Relaxed structures from a DFT study of SiH(NMe2)3 adsorbed on amorphous Si3N4 with 4.3 NH2 and 4.3 NH per nm²

They can include metastable forms and reference structures, such as a clean host or a free molecule. Learned potentials proposed many of the starting structures, and made any amorphous part.

A slab (C6H47N49Si32), relaxed in r2SCAN+rVV10 with the first 39 atoms held:
134
Lattice="10.7284 0 0 0.5929 10.8538 0 0 0 30" pbc="T T F"
H 2.188 4.547 5
H 5.754 2.33 5.18
H 10.494 4.261 5.169
H 3.997 7.335 5.398
H 6.981 8.052 5.417
H 3.483 2.948 5.589
H 6.258 10.457 5.727
H 5.228 4.859 5.786
Si 1.007 4.577 5.898
H 1.956 8.568 6.009
H 10.335 1.802 6.179
N 3.734 6.919 6.282
Si 5.192 1.868 6.478
N 3.711 2.662 6.536
N 8.811 6.255 6.483
H 2.967 10.382 6.474
N 5.474 0.144 6.553
H 8.732 0.884 6.606
H 11.187 8.916 6.608
N 0.959 6.191 6.706
Si 7.428 7.49 6.714
N 8.138 0.096 6.828
Si 4.791 5.75 6.882
Si 2.231 7.385 6.867
N 10.335 8.554 7.019
N 1.193 3.546 7.276
Si 10.277 6.88 7.401
N 3.258 10.443 7.433
Si 10.619 2.415 7.501
N 6.178 6.616 7.522
Si 6.697 0.455 7.707
N 6.376 2.136 7.84
Si 2.889 3.427 7.774
Si 9.291 9.658 7.783
Si 8.696 4.95 7.914
N 7.897 8.588 7.904
N 9.094 3.269 7.985
N 3.942 4.813 8.137
N 2.371 7.853 8.543
Si 2.257 0.796 8.614
N 0.536 1.135 8.558
Si 3.485 9.262 8.633
Si 7.497 3.03 8.834
N 9.804 5.959 8.787
N 7.272 4.739 8.885
N 3.07 2.263 8.998
N 4.981 8.64 9.026
Si 6.644 8.909 9.043
Si 6.426 6.199 9.217
N 7.098 10.528 9.341
N 9.641 10.521 9.315
Si 3.915 5.102 9.823
N 3.414 10.562 9.81
Si 10.521 0.268 9.895
Si 1.956 7.071 10.106
N 7.053 7.581 10.09
N 5.011 6.286 10.241
N 2.287 5.35 10.27
Si 10.03 5.743 10.45
N 7.792 2.464 10.455
Si 8.417 10.343 10.507
Si 3.649 2.451 10.621
N 4.623 3.797 10.601
Si 4.702 7.938 10.63
N 0.954 9.681 10.612
N 10.531 4.117 10.837
N 11.099 7.058 10.768
N 4.74 1.27 11.226
N 3.03 7.992 11.151
N 10.48 1.356 11.265
Si 9.435 2.776 11.273
Si 4.378 10.708 11.256
Si 1.469 4.264 11.401
Si 10.618 8.582 11.426
N 8.938 8.87 11.379
Si 6.447 1.784 11.53
H 5.071 4.024 11.484
N 8.701 6.003 11.497
N 2.221 2.693 11.59
Si 7.909 7.5 11.557
N 5.279 9.277 11.601
Si 2.136 9.367 11.835
N 7.386 0.404 11.894
Si 1.266 1.393 12.224
H 8.636 5.339 12.261
N 2.944 10.826 12.32
H 5.48 9.094 12.575
H 7.77 10.655 12.677
N 6.204 2.901 12.805
N 9.018 3.189 12.916
N 0.846 8.823 12.881
N 1.613 4.973 12.966
H 1.275 5.917 13.088
N 7.061 7.517 13.055
H 6.965 3.466 13.15
H 8.59 2.417 13.417
H 9.87 3.418 13.42
H 5.461 2.75 13.466
H 6.901 6.639 13.523
H 0.946 8.146 13.624
H 7.166 8.27 13.724
N 0.764 1.795 13.836
H 1.374 4.387 13.754
H 4.969 0.213 13.882
H 10.689 1.256 14.138
H 3.428 8.107 14.099
H 1.5 1.647 14.516
H 3.775 2.207 14.603
H 5.077 7.81 14.639
H 7.383 0.44 14.688
H 8.869 9.763 14.768
C 4.093 8.139 14.974
H 2.148 9.988 15.14
C 8.162 10.411 15.305
Si 5.439 10.561 15.275
N 4.157 9.46 15.569
N 6.912 9.728 15.597
C 3.954 2.308 15.678
H 3.715 7.404 15.697
H 4.533 3.226 15.844
C 2.848 9.927 15.986
H 7.701 7.846 16.126
N 4.643 1.146 16.189
H 2.974 2.456 16.161
H 8.656 10.753 16.226
H 2.332 0.06 16.445
C 7.072 8.643 16.544
H 2.42 9.244 16.731
H 6.102 8.221 16.803
H 7.556 8.983 17.472
C 4.833 1.163 17.623
H 5.39 0.279 17.939
H 5.401 2.05 17.932
H 3.878 1.174 18.172

A slab (C6H47N49Si32), relaxed in r2SCAN+rVV10 with the first 39 atoms held:
134
Lattice="10.7284 0 0 0.5929 10.8538 0 0 0 30" pbc="T T F"
H 2.188 4.547 5
H 5.754 2.33 5.18
H 10.494 4.261 5.169
H 3.997 7.335 5.398
H 6.981 8.052 5.417
H 3.483 2.948 5.589
H 6.258 10.457 5.727
H 5.228 4.859 5.786
Si 1.007 4.577 5.898
H 1.956 8.568 6.009
H 10.335 1.802 6.179
N 3.734 6.919 6.282
Si 5.192 1.868 6.478
N 3.711 2.662 6.536
N 8.811 6.255 6.483
H 2.967 10.382 6.474
N 5.474 0.144 6.553
H 8.732 0.884 6.606
H 11.187 8.916 6.608
N 0.959 6.191 6.706
Si 7.428 7.49 6.714
N 8.138 0.096 6.828
Si 4.791 5.75 6.882
Si 2.231 7.385 6.867
N 10.335 8.554 7.019
N 1.193 3.546 7.276
Si 10.277 6.88 7.401
N 3.258 10.443 7.433
Si 10.619 2.415 7.501
N 6.178 6.616 7.522
Si 6.697 0.455 7.707
N 6.376 2.136 7.84
Si 2.889 3.427 7.774
Si 9.291 9.658 7.783
Si 8.696 4.95 7.914
N 7.897 8.588 7.904
N 9.094 3.269 7.985
N 3.942 4.813 8.137
N 2.371 7.853 8.543
Si 2.259 0.794 8.616
N 0.536 1.135 8.562
Si 3.485 9.261 8.627
Si 7.497 3.029 8.837
N 9.803 5.96 8.787
N 7.274 4.74 8.891
N 3.074 2.261 8.997
N 4.978 8.623 8.991
Si 6.637 8.916 9.038
Si 6.424 6.199 9.214
N 7.1 10.529 9.344
N 9.643 10.514 9.319
Si 3.918 5.098 9.824
N 3.423 10.558 9.809
Si 10.522 0.267 9.899
Si 1.962 7.07 10.101
N 7.042 7.587 10.091
N 5.013 6.284 10.247
N 2.292 5.349 10.268
Si 10.042 5.742 10.449
N 7.792 2.459 10.456
Si 8.42 10.336 10.514
Si 3.653 2.449 10.621
N 4.629 3.794 10.598
Si 4.697 7.944 10.608
N 0.959 9.684 10.619
N 10.536 4.113 10.824
N 11.108 7.057 10.762
N 3.032 7.995 11.142
N 4.743 1.27 11.239
N 10.479 1.355 11.27
Si 9.439 2.778 11.269
Si 4.381 10.707 11.26
Si 1.472 4.262 11.396
Si 10.633 8.575 11.43
N 8.953 8.861 11.388
Si 6.452 1.778 11.538
H 5.076 4.013 11.485
N 8.733 6.021 11.514
Si 7.914 7.5 11.54
N 2.224 2.693 11.584
N 5.261 9.275 11.572
Si 2.144 9.368 11.839
N 7.384 0.391 11.901
Si 1.268 1.398 12.226
H 8.576 5.315 12.225
N 2.946 10.831 12.319
H 5.799 9.123 12.418
H 7.813 10.664 12.712
N 6.203 2.899 12.809
N 9.02 3.21 12.904
N 0.861 8.812 12.884
N 1.609 4.972 12.96
N 6.993 7.609 13.007
H 1.26 5.912 13.083
H 6.969 3.455 13.159
H 6.316 6.877 13.184
H 8.606 2.44 13.418
H 9.868 3.462 13.403
H 5.483 2.713 13.49
H 0.977 8.133 13.622
H 1.374 4.382 13.747
N 0.78 1.822 13.836
H 7.533 7.764 13.847
H 5.724 10.642 13.9
H 10.708 1.292 14.16
H 4.269 8.832 14.216
H 8.812 0.472 14.439
H 3.726 1.556 14.468
H 1.523 1.688 14.511
H 9.194 8.914 14.819
H 7.663 1.58 15.227
H 4.534 7.389 15.208
C 4.36 8.473 15.242
C 8.214 0.646 15.346
Si 6.194 10.564 15.302
H 4.178 3.021 15.364
C 4.006 1.939 15.454
N 7.886 10.402 15.566
H 3.395 8.636 15.746
C 8.581 9.138 15.706
N 5.188 1.257 15.936
H 7.868 8.329 15.866
N 5.443 9.154 15.924
H 3.145 1.807 16.13
H 8.908 0.756 16.19
H 9.262 9.163 16.567
C 5.636 1.738 17.225
H 5.903 2.802 17.175
C 5.595 8.755 17.306
H 5.816 7.682 17.389
H 6.518 1.183 17.548
H 6.418 9.301 17.773
H 4.684 8.947 17.89
H 4.862 1.63 17.999

A slab (C6H47N49Si32), relaxed in r2SCAN+rVV10 with the first 39 atoms held:
134
Lattice="10.7284 0 0 0.5929 10.8538 0 0 0 30" pbc="T T F"
H 2.188 4.547 5
H 5.754 2.33 5.18
H 10.494 4.261 5.169
H 3.997 7.335 5.398
H 6.981 8.052 5.417
H 3.483 2.948 5.589
H 6.258 10.457 5.727
H 5.228 4.859 5.786
Si 1.007 4.577 5.898
H 1.956 8.568 6.009
H 10.335 1.802 6.179
N 3.734 6.919 6.282
Si 5.192 1.868 6.478
N 3.711 2.662 6.536
N 8.811 6.255 6.483
H 2.967 10.382 6.474
N 5.474 0.144 6.553
H 8.732 0.884 6.606
H 11.187 8.916 6.608
N 0.959 6.191 6.706
Si 7.428 7.49 6.714
N 8.138 0.096 6.828
Si 4.791 5.75 6.882
Si 2.231 7.385 6.867
N 10.335 8.554 7.019
N 1.193 3.546 7.276
Si 10.277 6.88 7.401
N 3.258 10.443 7.433
Si 10.619 2.415 7.501
N 6.178 6.616 7.522
Si 6.697 0.455 7.707
N 6.376 2.136 7.84
Si 2.889 3.427 7.774
Si 9.291 9.658 7.783
Si 8.696 4.95 7.914
N 7.897 8.588 7.904
N 9.094 3.269 7.985
N 3.942 4.813 8.137
N 2.371 7.853 8.543
Si 2.255 0.797 8.611
N 0.535 1.144 8.567
Si 3.473 9.262 8.639
Si 7.492 3.033 8.843
N 9.795 5.97 8.789
N 7.276 4.75 8.898
N 3.076 2.263 8.995
N 4.975 8.641 8.988
Si 6.624 8.931 9.009
Si 6.407 6.204 9.219
N 7.102 10.533 9.34
N 9.648 10.52 9.304
Si 3.916 5.083 9.821
N 3.397 10.566 9.81
Si 10.522 0.265 9.899
Si 2.001 7.072 10.112
N 6.939 7.641 10.147
N 4.996 6.275 10.226
N 2.301 5.34 10.277
Si 10.052 5.75 10.45
N 7.771 2.465 10.466
Si 8.432 10.296 10.489
Si 3.641 2.439 10.622
N 4.635 3.779 10.611
Si 4.781 7.949 10.627
N 0.959 9.678 10.614
N 10.527 4.109 10.811
N 0.414 7.042 10.759
N 3.079 8.021 11.135
N 4.719 1.248 11.227
N 10.45 1.351 11.278
Si 9.422 2.785 11.269
N 8.968 8.822 11.318
Si 4.327 10.703 11.277
Si 1.46 4.257 11.394
Si 10.642 8.553 11.41
Si 6.426 1.745 11.528
H 5.025 4.059 11.502
N 8.751 6.042 11.521
N 2.209 2.684 11.578
Si 7.892 7.492 11.569
N 5.221 9.288 11.689
Si 2.139 9.355 11.843
H 6.185 9.575 11.835
N 7.266 0.284 11.856
Si 1.244 1.397 12.231
H 8.52 5.287 12.16
N 2.909 10.833 12.327
H 8.161 10.85 12.773
N 6.228 2.739 12.909
N 8.994 3.253 12.886
N 0.857 8.791 12.871
N 1.575 4.949 12.967
N 6.967 7.43 13.002
H 6.788 3.56 13.078
H 1.149 5.856 13.1
H 6.181 8.038 13.172
H 5.323 2.773 13.35
H 8.454 2.59 13.43
H 9.833 3.477 13.413
H 0.952 8.102 13.603
H 1.322 4.327 13.725
N 0.758 1.834 13.837
H 7.446 7.191 13.866
H 9.701 10.188 14.134
H 10.664 1.343 14.165
H 1.496 1.689 14.517
H 10.228 6.578 14.467
H 8.244 9.269 14.543
H 8.417 4.921 15.031
C 9.098 9.801 14.969
H 6.72 5.394 15.168
H 0.99 9.942 15.48
H 1.56 5.926 15.606
H 8.718 10.652 15.552
C 7.695 5.437 15.669
Si 9.771 7.208 15.741
N 9.893 8.919 15.802
N 8.101 6.818 15.877
H 6.196 7.696 16.056
C 11.083 9.581 16.302
H 7.615 4.886 16.616
C 7.128 7.587 16.627
C 1.379 6.012 16.679
H 7.518 8.58 16.845
N 10.764 6.483 16.933
H 0.942 8.899 16.917
H 10.809 10.445 16.922
H 1.539 5.024 17.129
H 2.142 6.688 17.094
H 6.873 7.101 17.58
C 10.456 6.627 18.34
H 9.421 6.952 18.469
H 11.104 7.364 18.837
H 10.579 5.672 18.866

A slab (C6H47N49Si32), relaxed in r2SCAN+rVV10 with the first 39 atoms held:
134
Lattice="10.7284 0 0 0.5929 10.8538 0 0 0 30" pbc="T T F"
H 2.188 4.547 5
H 5.754 2.33 5.18
H 10.494 4.261 5.169
H 3.997 7.335 5.398
H 6.981 8.052 5.417
H 3.483 2.948 5.589
H 6.258 10.457 5.727
H 5.228 4.859 5.786
Si 1.007 4.577 5.898
H 1.956 8.568 6.009
H 10.335 1.802 6.179
N 3.734 6.919 6.282
Si 5.192 1.868 6.478
N 3.711 2.662 6.536
N 8.811 6.255 6.483
H 2.967 10.382 6.474
N 5.474 0.144 6.553
H 8.732 0.884 6.606
H 11.187 8.916 6.608
N 0.959 6.191 6.706
Si 7.428 7.49 6.714
N 8.138 0.096 6.828
Si 4.791 5.75 6.882
Si 2.231 7.385 6.867
N 10.335 8.554 7.019
N 1.193 3.546 7.276
Si 10.277 6.88 7.401
N 3.258 10.443 7.433
Si 10.619 2.415 7.501
N 6.178 6.616 7.522
Si 6.697 0.455 7.707
N 6.376 2.136 7.84
Si 2.889 3.427 7.774
Si 9.291 9.658 7.783
Si 8.696 4.95 7.914
N 7.897 8.588 7.904
N 9.094 3.269 7.985
N 3.942 4.813 8.137
N 2.371 7.853 8.543
Si 2.26 0.795 8.616
N 0.536 1.136 8.562
Si 3.483 9.261 8.629
Si 7.496 3.029 8.838
N 9.805 5.957 8.786
N 7.274 4.741 8.892
N 3.075 2.261 8.997
N 4.979 8.627 8.997
Si 6.637 8.918 9.037
Si 6.423 6.2 9.215
N 7.1 10.531 9.345
N 9.642 10.516 9.319
Si 3.915 5.1 9.822
N 3.425 10.559 9.807
Si 10.522 0.265 9.899
Si 1.959 7.07 10.1
N 7.035 7.592 10.096
N 5.013 6.284 10.249
N 2.288 5.348 10.261
Si 10.041 5.742 10.449
N 7.788 2.461 10.46
Si 8.421 10.334 10.514
Si 3.651 2.449 10.621
N 4.628 3.795 10.598
Si 4.7 7.945 10.611
N 0.962 9.679 10.608
N 10.533 4.113 10.836
N 11.106 7.056 10.761
N 3.033 7.996 11.135
N 4.741 1.27 11.239
N 10.479 1.353 11.271
Si 9.436 2.774 11.276
Si 4.378 10.707 11.26
Si 1.473 4.266 11.398
Si 10.636 8.576 11.431
N 8.954 8.859 11.387
Si 6.448 1.776 11.542
H 5.076 4.028 11.477
N 8.724 6.02 11.506
Si 7.912 7.503 11.541
N 2.222 2.695 11.582
N 5.26 9.277 11.587
Si 2.143 9.367 11.835
N 7.383 0.39 11.9
Si 1.268 1.398 12.225
H 8.546 5.298 12.195
N 2.943 10.832 12.313
H 5.761 9.12 12.455
H 7.841 10.67 12.721
N 6.192 2.858 12.841
N 9.003 3.203 12.909
N 0.866 8.813 12.876
N 1.639 4.984 12.951
N 7.003 7.607 13.023
H 1.329 5.937 13.083
H 6.907 3.472 13.195
H 6.315 6.878 13.179
H 8.566 2.443 13.42
H 5.359 2.796 13.402
H 9.849 3.443 13.418
H 0.957 8.182 13.663
N 0.785 1.825 13.835
H 1.417 4.413 13.754
H 3.602 7.755 13.828
H 7.579 7.678 13.853
H 9.584 6.132 14.047
H 10.74 1.268 14.18
H 1.544 1.739 14.5
H 9.534 8.695 14.552
H 3.49 6.271 14.772
C 3.644 7.349 14.848
H 2.692 9.883 14.851
C 9.806 6.027 15.117
H 10.388 5.115 15.249
H 4.657 7.536 15.234
H 8.848 5.892 15.645
N 10.531 7.169 15.629
C 9.764 8.397 15.584
N 2.65 7.95 15.715
C 2.797 9.389 15.825
H 10.326 9.216 16.038
H 8.816 8.297 16.136
H 3.789 9.65 16.224
H 1.715 5.644 16.254
Si 1.342 7.079 16.395
H 2.047 9.796 16.506
N 1.136 7.708 17.979
H 9.832 7.215 18.07
H 3.163 8.159 18.24
C 10.629 7.57 18.722
C 2.244 8.105 18.822
H 10.318 8.531 19.153
H 2.064 9.091 19.272
H 10.734 6.857 19.552
H 2.4 7.394 19.645
